Relaxed crystal structures

Ti4ZnSi7 (I-4m2), relaxed in r2SCAN:
{"group": "I-4m2", "cell": {"a": 3.555, "c": 27.226}, "sites": [["Ti", "4e", 0, 0, 0.1772], ["Ti", "4f", 0, 0.5, 0.0769], ["Zn", "2a", 0, 0, 0], ["Si", "2b", 0, 0, 0.5], ["Si", "2c", 0, 0.5, 0.25], ["Si", "2d", 0, 0.5, 0.75], ["Si", "4e", 0, 0, 0.3481], ["Si", "4f", 0, 0.5, 0.5917]]}
